Relaxed point defects in CTi5N4 (I4/m)

Each is one defect in a periodic cell, named by the atoms that it adds and removes. Nearby atoms may have rearranged, and its site needn't be the most stable one. Unless it was free, the lattice is the bulk crystal's, which may come from another functional.

Cu in place of one Ti atom (C8CuN32Ti39), relaxed in r2SCAN:
80
Lattice="-6.7271 6.7271 0 -6.7271 -6.7271 0 6.7271 0 8.4864" pbc="T T T"
Ti -7.337 -4.73 0.001
N -5.396 -3.969 0.001
N -8.061 -2.685 0.001
Ti -6.067 -1.953 0.001
N -10.727 -1.397 0.001
N -4.042 -1.346 0.001
Ti -2.045 -0.652 0.001
Ti -8.745 -0.616 0.001
C -6.731 0.015 0.001
C -0.079 -0.027 0.001
Cu -11.685 0.581 0.009
Ti -4.727 0.657 0.001
N -2.668 1.336 0.001
N -9.347 1.371 0.001
Ti -7.34 2.007 0.001
N -5.367 2.699 0.001
Ti -10.1 3.331 0.001
Ti -3.35 3.325 0.001
N -8.061 4.045 0.001
Ti -6.054 4.753 0.001
Ti -5.349 -4.033 2.101
C -3.358 -3.367 2.12
Ti -8.088 -2.714 2.112
Ti -1.364 -2.718 2.117
N -6.05 -2.02 2.122
Ti -4.015 -1.384 2.12
N -8.742 -0.67 2.12
N -2.015 -0.678 2.124
Ti -6.738 0.013 2.12
Ti 0.029 0.005 2.123
N -4.701 0.679 2.112
Ti -9.474 1.359 2.106
Ti -2.701 1.364 2.121
N -7.397 2.028 2.121
N -0.663 2.019 2.121
Ti -5.344 2.739 2.118
C -3.352 3.369 2.122
N -6.043 4.716 2.12
Ti -4 5.376 2.093
N -4.688 -6.041 2.206
N -2.68 -5.381 4.244
N -5.377 -4.036 4.246
Ti -3.359 -3.371 4.246
N -1.337 -2.686 4.244
Ti -6.07 -1.984 4.241
Ti 0.657 -1.984 4.248
N -4.036 -1.341 4.242
Ti -8.729 -0.645 4.246
Ti -2.002 -0.645 4.243
C -6.726 0.003 4.243
C 0.001 0.003 4.245
Ti -4.727 0.644 4.199
N -2.68 1.346 4.245
Ti -7.36 1.998 4.243
Ti -0.633 1.998 4.245
N -5.377 2.691 4.242
Ti -3.359 3.357 4.242
N -1.337 4.041 4.245
N -4.036 5.386 4.247
Ti 2 0.644 4.289
N -4.688 0.686 6.283
Ti -2.701 -5.364 6.368
N -0.663 -4.708 6.367
C -3.352 -3.358 6.366
Ti -1.361 -2.714 6.376
N -6.042 -2.011 6.369
N 0.677 -2.02 6.367
Ti -4 -1.35 6.396
Ti 2.712 -1.384 6.368
N -2.015 -0.67 6.369
Ti -6.696 0.005 6.366
Ti -0.011 0.013 6.368
N 2.026 0.68 6.376
Ti -2.747 1.359 6.382
N -0.67 2.028 6.367
Ti -5.349 2.693 6.387
Ti 1.383 2.739 6.37
C -3.358 3.36 6.368
Ti -1.364 4.01 6.371
N -2.015 6.049 6.364

Cu in place of one C atom (C7CuN32Ti40), relaxed in r2SCAN:
80
Lattice="-6.7271 6.7271 0 -6.7271 -6.7271 0 6.7271 0 8.4864" pbc="T T T"
Ti -7.443 -4.544 0
N -5.384 -4.029 0
Ti -3.364 -3.364 0
N -8.071 -2.648 0
Ti -6.042 -1.987 0
N -10.757 -1.343 0
N -4.079 -1.344 0
Ti -8.714 -0.685 0
Ti -2.183 -0.716 0
C -6.727 0 0
Cu 0 0 0
Ti -11.271 0.716 0
Ti -4.74 0.685 0
N -9.376 1.344 0
N -2.698 1.343 0
Ti -7.412 1.987 0
N -5.384 2.648 0
Ti -3.364 3.364 0
N -8.07 4.029 0
Ti -6.012 4.544 0
N -4.703 -6.051 2.131
Ti -5.365 -4.022 2.117
C -3.364 -3.364 2.126
Ti -8.098 -2.715 2.138
Ti -1.363 -2.705 2.117
N -6.053 -2.021 2.124
Ti -4.012 -1.371 2.138
N -8.748 -0.674 2.124
N -2.024 -0.676 2.131
Ti -6.727 0 2.128
N -4.706 0.674 2.124
Ti -9.443 1.371 2.138
Ti -2.705 1.363 2.117
N -7.401 2.021 2.124
N -0.676 2.024 2.131
Ti -5.356 2.715 2.138
C -3.364 3.364 2.126
N -6.051 4.703 2.131
Ti -4.022 5.365 2.117
Ti 0 0 2.271
N -2.688 -5.383 4.246
N -5.383 -4.039 4.24
Ti -3.364 -3.364 4.243
N -1.344 -2.688 4.24
Ti -6.07 -2.009 4.24
Ti 0.658 -2.009 4.247
N -4.039 -1.344 4.246
Ti -8.736 -0.658 4.24
Ti -2.009 -0.658 4.247
C -6.727 0 4.208
Ti -4.718 0.658 4.24
Ti 2.009 0.658 4.247
N -2.688 1.344 4.24
Ti -7.385 2.009 4.24
Ti -0.658 2.009 4.247
N -5.383 2.688 4.246
Ti -3.364 3.364 4.243
N -1.344 4.039 4.246
N -4.039 5.383 4.24
C 0 0 4.278
Ti -6.727 0 6.216
Ti -1.371 -2.715 6.348
Ti 2.715 -1.371 6.348
Ti -2.715 1.371 6.348
Ti 1.371 2.715 6.348
Ti -2.705 -5.365 6.369
N -0.676 -4.703 6.355
C -3.364 -3.364 6.36
N -6.051 -2.024 6.355
N 0.674 -2.021 6.362
Ti -4.022 -1.363 6.369
N -2.021 -0.674 6.362
Ti 0 0 6.358
N -4.703 0.676 6.355
N 2.021 0.674 6.362
N -0.674 2.021 6.362
Ti -5.365 2.705 6.369
C -3.364 3.364 6.36
Ti -1.363 4.022 6.369
N -2.024 6.051 6.355

Cu in place of one N atom (C8CuN31Ti40), relaxed in r2SCAN:
80
Lattice="-6.7271 6.7271 0 -6.7271 -6.7271 0 6.7271 0 8.4864" pbc="T T T"
Ti -7.55 -4.763 0.001
Cu -5.361 -4.055 0.001
Ti -10.097 -3.352 0.001
N -8.077 -2.676 0.001
Ti -6.114 -1.873 0.001
N -10.755 -1.386 0.001
N -4.028 -1.322 0.001
Ti -8.722 -0.659 0.001
Ti -1.999 -0.651 0.001
C -13.45 -0.002 0.001
C -6.728 0.033 0.001
Ti -11.373 0.496 0.001
Ti -4.713 0.661 0.001
N -9.389 1.337 0.001
N -2.725 1.33 0.001
Ti -7.377 1.996 0.001
N -5.382 2.688 0.001
Ti -9.914 3.434 0.001
N -8.024 4.054 0.001
Ti -6.086 4.721 0.001
N -4.695 -6.07 2.14
C -3.362 -3.359 2.13
Ti -8.079 -2.717 2.119
Ti -1.357 -2.705 2.143
N -6.056 -2.004 2.138
Ti -4.018 -1.379 2.119
N -8.746 -0.671 2.128
N -2.019 -0.673 2.128
Ti -6.735 0.007 2.132
Ti 0.013 0.012 2.116
N -4.704 0.677 2.124
Ti -9.453 1.381 2.118
Ti -2.702 1.368 2.137
N -7.404 2.025 2.122
N -0.687 2.016 2.138
Ti -5.357 2.716 2.132
C -3.359 3.362 2.125
N -6.047 4.71 2.123
Ti -4.002 5.36 2.142
Ti -5.379 -4.017 2.304
N -2.689 -5.383 4.239
Ti -3.342 -3.353 4.245
N -1.34 -2.684 4.247
Ti -6.083 -1.979 4.249
Ti 0.644 -1.979 4.24
N -4.034 -1.343 4.241
Ti -8.718 -0.645 4.245
Ti -1.991 -0.646 4.243
C -6.727 0.005 4.248
C 0.001 0.005 4.241
Ti -4.726 0.637 4.24
Ti 2.001 0.637 4.248
N -2.689 1.344 4.249
Ti -7.389 1.989 4.237
N -5.379 2.692 4.194
Ti -3.342 3.374 4.244
N -1.34 4.043 4.242
N -4.034 5.384 4.247
N -5.379 -4.035 4.295
Ti -0.662 1.989 4.251
Ti -5.379 2.71 6.184
Ti -4.002 -1.367 6.346
N -4.695 0.657 6.348
Ti -1.357 4.022 6.345
Ti -2.702 -5.359 6.352
N -0.687 -4.712 6.35
C -3.359 -3.365 6.364
Ti -1.352 -2.717 6.37
N -6.047 -2.017 6.365
N 0.671 -2.004 6.351
Ti 2.709 -1.379 6.37
N -2.019 -0.671 6.36
Ti -6.715 0.012 6.373
Ti -0.008 0.007 6.357
N 2.023 0.677 6.365
Ti -2.725 1.381 6.371
N -0.677 2.025 6.367
Ti 1.37 2.716 6.356
C -3.362 3.368 6.358
N -2.019 6.054 6.361
